Relaxed surfaces of W14O43 (P-1)

Miller indices refer to the conventional cell with roughly a = 26.8 Å, b = 7.5 Å, c = 3.9 Å, alpha = 90.0°, beta = 90.3°, gamma = 97.9°. A slab's termination, or an adsorbate's site, needn't be the most stable one. Unless it was free, the lattice is the bulk crystal's, which may come from another functional.

A (001) slab with O added as an adsorbate (O87W28), relaxed in r2SCAN with the first 50 atoms held:
115
Lattice="7.5095 0 0 -3.3556 26.7557 0 0 0 22.8869" pbc="T T F"
O 0.124 5.878 6.102
O 3.917 9.519 6.113
O 0.203 13.422 6.114
O 3.993 17.099 6.13
O 0.282 20.964 6.117
O 0.399 24.852 6.114
O 4.033 24.728 6.235
O 0.187 0.711 7.125
W 0.121 5.946 7.785
W 3.912 9.441 7.794
W 0.199 13.495 7.795
W 3.982 17.017 7.811
W 0.272 21.04 7.796
W 0.343 24.821 7.794
W 4.078 24.595 7.911
O 3.774 0.067 8.042
O 0.085 3.89 8.044
O 3.891 7.599 8.049
O 2.033 5.773 8.088
O 5.723 5.79 8.085
O 0.15 7.765 8.053
O 2.003 9.57 8.093
O 5.83 9.566 8.099
O 0.178 11.484 8.124
O 3.941 11.453 8.127
O 2.109 13.363 8.108
O 5.803 13.36 8.1
O 3.978 15.17 8.066
O 0.22 15.328 8.065
O -1.608 17.136 8.128
O 2.083 17.123 8.116
O 0.267 19.028 8.123
O -1.631 20.903 8.112
O 2.192 20.931 8.121
O 4.079 22.737 8.127
O 0.286 22.872 8.061
O -1.516 24.782 8.111
O 5.652 2.03 8.15
O 3.875 3.854 8.244
O 4.011 19.017 8.163
O 2.178 24.715 8.228
O 2.002 2.078 8.288
O 4.053 26.626 8.268
W 0.016 2.14 8.435
W 3.876 5.665 8.53
W 0.159 9.707 8.516
W 3.954 13.243 8.522
W 0.23 17.253 8.536
W 3.801 1.82 8.573
W 4.029 20.814 8.55
O 0.136 5.911 10.092
O 3.921 9.474 10.131
O 0.197 13.411 10.136
O 3.978 16.997 10.146
O 0.262 20.889 10.135
O 0.256 24.917 10.119
O 0.036 2.083 10.173
O 3.881 5.762 10.244
O 0.164 9.668 10.235
O 3.957 13.27 10.243
O 3.882 1.718 10.283
O 0.234 17.214 10.258
O 4.027 20.815 10.274
O 4.1 24.722 10.291
W 0.133 5.951 11.815
W 0.341 24.829 11.825
W 3.925 9.45 11.854
W 0.204 13.443 11.858
W 3.984 16.945 11.865
W 0.266 20.975 11.851
W 4.145 24.416 12.019
O 0.169 22.762 12.145
O 2.068 24.411 12.134
O 0.397 0.293 12.182
O 1.998 2.07 12.229
O 5.807 5.842 12.238
O 0.176 7.723 12.241
O 5.728 1.932 12.265
O 3.93 3.824 12.323
O 0.113 4.059 12.253
O 1.991 5.795 12.252
O 3.904 7.675 12.273
O 2.078 9.582 12.276
O 5.773 9.568 12.273
O 3.935 11.359 12.317
O 0.183 11.536 12.334
O -1.65 13.312 12.287
O 2.043 13.327 12.274
O 0.187 15.222 12.26
O 3.975 15.171 12.276
O -1.694 17.097 12.279
O 2.129 17.053 12.293
O 3.941 18.847 12.349
O -1.608 20.78 12.313
O 2.092 20.878 12.28
O 4.069 22.666 12.274
O -1.523 24.607 12.28
O 0.4 26.605 12.313
O 0.255 19.048 12.358
W 3.807 1.876 12.573
W 0.053 2.24 12.561
W 3.887 5.668 12.576
W 0.173 9.701 12.597
W 3.962 13.191 12.6
W 0.235 17.216 12.604
W 4.025 20.66 12.607
O 3.424 26.324 12.688
O 3.927 25.43 13.706
O 0.064 2.2 14.244
O 3.809 1.809 14.252
O 3.895 5.735 14.257
O 0.169 9.624 14.278
O 3.95 13.247 14.282
O 0.219 17.132 14.286
O 3.993 20.757 14.288

A (001) slab with O added as an adsorbate (O87W28), relaxed in r2SCAN with the first 50 atoms held:
115
Lattice="7.5095 0 0 -3.3556 26.7557 0 0 0 22.8869" pbc="T T F"
O 0.124 5.878 6.102
O 3.917 9.519 6.113
O 0.203 13.422 6.114
O 3.993 17.099 6.13
O 0.282 20.964 6.117
O 0.399 24.852 6.114
O 4.033 24.728 6.235
O 0.187 0.711 7.125
W 0.121 5.946 7.785
W 3.912 9.441 7.794
W 0.199 13.495 7.795
W 3.982 17.017 7.811
W 0.272 21.04 7.796
W 0.343 24.821 7.794
W 4.078 24.595 7.911
O 3.774 0.067 8.042
O 0.085 3.89 8.044
O 3.891 7.599 8.049
O 2.033 5.773 8.088
O 5.723 5.79 8.085
O 0.15 7.765 8.053
O 2.003 9.57 8.093
O 5.83 9.566 8.099
O 0.178 11.484 8.124
O 3.941 11.453 8.127
O 2.109 13.363 8.108
O 5.803 13.36 8.1
O 3.978 15.17 8.066
O 0.22 15.328 8.065
O -1.608 17.136 8.128
O 2.083 17.123 8.116
O 0.267 19.028 8.123
O -1.631 20.903 8.112
O 2.192 20.931 8.121
O 4.079 22.737 8.127
O 0.286 22.872 8.061
O -1.516 24.782 8.111
O 5.652 2.03 8.15
O 3.875 3.854 8.244
O 4.011 19.017 8.163
O 2.178 24.715 8.228
O 2.002 2.078 8.288
O 4.053 26.626 8.268
W 0.016 2.14 8.435
W 3.876 5.665 8.53
W 0.159 9.707 8.516
W 3.954 13.243 8.522
W 0.23 17.253 8.536
W 3.801 1.82 8.573
W 4.029 20.814 8.55
O 0.119 5.919 10.095
O 3.915 9.483 10.133
O 0.189 13.428 10.134
O 3.973 17.005 10.143
O 0.031 2.116 10.18
O 3.875 5.766 10.244
O 0.162 9.675 10.236
O 3.956 13.273 10.243
O 0.256 20.92 10.153
O 4.118 24.557 10.202
O 0.269 24.928 10.157
O 3.891 1.722 10.284
O 0.233 17.215 10.258
O 4.025 20.794 10.272
O 3.327 26.459 11.657
W 0.108 5.992 11.818
W 3.92 9.467 11.856
W 0.197 13.47 11.856
W 3.985 16.963 11.862
W 0.26 21.004 11.867
W 0.205 24.851 11.86
O 0.273 0.294 12.032
W 3.912 24.385 11.962
O 1.999 2.054 12.221
O 1.967 5.82 12.243
O 5.784 5.86 12.232
O 0.152 7.752 12.233
O 4.025 22.616 12.218
O 0.155 22.812 12.156
O -1.584 24.708 12.187
O 5.744 1.979 12.317
O 3.896 3.837 12.311
O 0.09 4.106 12.328
O 3.886 7.69 12.277
O 2.064 9.599 12.28
O 5.762 9.587 12.272
O 3.92 11.375 12.311
O 0.169 11.56 12.341
O -1.66 13.33 12.289
O 2.03 13.344 12.271
O 0.174 15.243 12.258
O 3.958 15.185 12.279
O -1.703 17.109 12.269
O 2.12 17.071 12.296
O 3.931 18.86 12.343
O 0.239 19.067 12.337
O -1.603 20.803 12.349
O 2.065 20.891 12.312
O 2.054 24.447 12.28
O 0.393 26.63 12.344
W 0.136 2.297 12.548
W 3.875 1.881 12.583
W 3.862 5.681 12.569
W 0.169 9.735 12.6
W 3.956 13.211 12.599
W 0.238 17.242 12.598
W 4.027 20.678 12.626
O 4.181 25.076 13.732
O 0.165 2.132 14.224
O 3.871 5.739 14.25
O 3.826 1.841 14.262
O 0.16 9.646 14.28
O 3.94 13.258 14.281
O 0.209 17.164 14.28
O 3.987 20.756 14.307

A (001) slab with O2H added as an adsorbate (HO88W28, net moment 1 μB), relaxed in r2SCAN with the first 50 atoms held:
117
Lattice="7.5095 0 0 -3.3556 26.7557 0 0 0 22.8869" pbc="T T F"
O 0.124 5.878 6.102
O 3.917 9.519 6.113
O 0.203 13.422 6.114
O 3.993 17.099 6.13
O 0.282 20.964 6.117
O 0.399 24.852 6.114
O 4.033 24.728 6.235
O 0.187 0.711 7.125
W 0.121 5.946 7.785
W 3.912 9.441 7.794
W 0.199 13.495 7.795
W 3.982 17.017 7.811
W 0.272 21.04 7.796
W 0.343 24.821 7.794
W 4.078 24.595 7.911
O 3.774 0.067 8.042
O 0.085 3.89 8.044
O 3.891 7.599 8.049
O 2.033 5.773 8.088
O 5.723 5.79 8.085
O 0.15 7.765 8.053
O 2.003 9.57 8.093
O 5.83 9.566 8.099
O 0.178 11.484 8.124
O 3.941 11.453 8.127
O 2.109 13.363 8.108
O 5.803 13.36 8.1
O 3.978 15.17 8.066
O 0.22 15.328 8.065
O -1.608 17.136 8.128
O 2.083 17.123 8.116
O 0.267 19.028 8.123
O -1.631 20.903 8.112
O 2.192 20.931 8.121
O 4.079 22.737 8.127
O 0.286 22.872 8.061
O -1.516 24.782 8.111
O 5.652 2.03 8.15
O 3.875 3.854 8.244
O 4.011 19.017 8.163
O 2.178 24.715 8.228
O 2.002 2.078 8.288
O 4.053 26.626 8.268
W 0.016 2.14 8.435
W 3.876 5.665 8.53
W 0.159 9.707 8.516
W 3.954 13.243 8.522
W 0.23 17.253 8.536
W 3.801 1.82 8.573
W 4.029 20.814 8.55
O 0.138 5.886 10.102
O 3.918 9.487 10.129
O 0.194 13.427 10.139
O 0.248 20.923 10.134
O 0.041 2.071 10.174
O 3.882 5.761 10.244
O 0.163 9.666 10.235
O 3.956 13.276 10.243
O 3.976 17.048 10.153
O 0.27 24.905 10.159
O 3.888 1.716 10.279
O 0.233 17.217 10.258
O 4.026 20.801 10.272
O 4.09 24.744 10.27
W 0.137 5.918 11.827
W 0.253 21 11.85
W 3.918 9.457 11.853
W 0.198 13.454 11.861
W 3.982 16.997 11.872
W 0.341 24.832 11.866
W 4.14 24.515 11.994
O 0.349 0.227 12.08
O 2.015 2.067 12.195
O 0.182 7.709 12.238
O 4.053 22.706 12.15
O 0.156 22.805 12.161
O 2.082 24.486 12.229
O 5.716 1.895 12.267
O 3.945 3.828 12.335
O 0.094 4.018 12.257
O 1.992 5.775 12.26
O 5.807 5.842 12.25
O 3.898 7.685 12.264
O 2.076 9.597 12.269
O 5.77 9.574 12.272
O 3.938 11.382 12.323
O 0.178 11.542 12.32
O -1.653 13.34 12.285
O 2.04 13.348 12.275
O 0.188 15.244 12.266
O 3.97 15.217 12.265
O -1.696 17.14 12.285
O 2.126 17.099 12.301
O 0.25 19.078 12.338
O -1.605 20.828 12.322
O 2.073 20.925 12.278
O 0.384 26.614 12.336
O 3.94 18.917 12.364
O -1.553 24.687 12.358
W 0.062 2.167 12.513
W 3.814 1.867 12.586
W 3.893 5.661 12.583
W 0.165 9.693 12.585
W 3.956 13.215 12.594
W 0.233 17.238 12.6
W 4.016 20.752 12.587
O 3.697 26.175 12.923
O 0.099 2.068 14.195
O 3.788 1.819 14.268
O 3.895 5.746 14.263
O 0.167 9.624 14.267
O 3.946 13.286 14.276
O 0.216 17.17 14.284
O 3.978 20.887 14.274
O 3.894 24.134 14.337
O -2.532 23.605 14.892
H -2.823 23.376 15.796
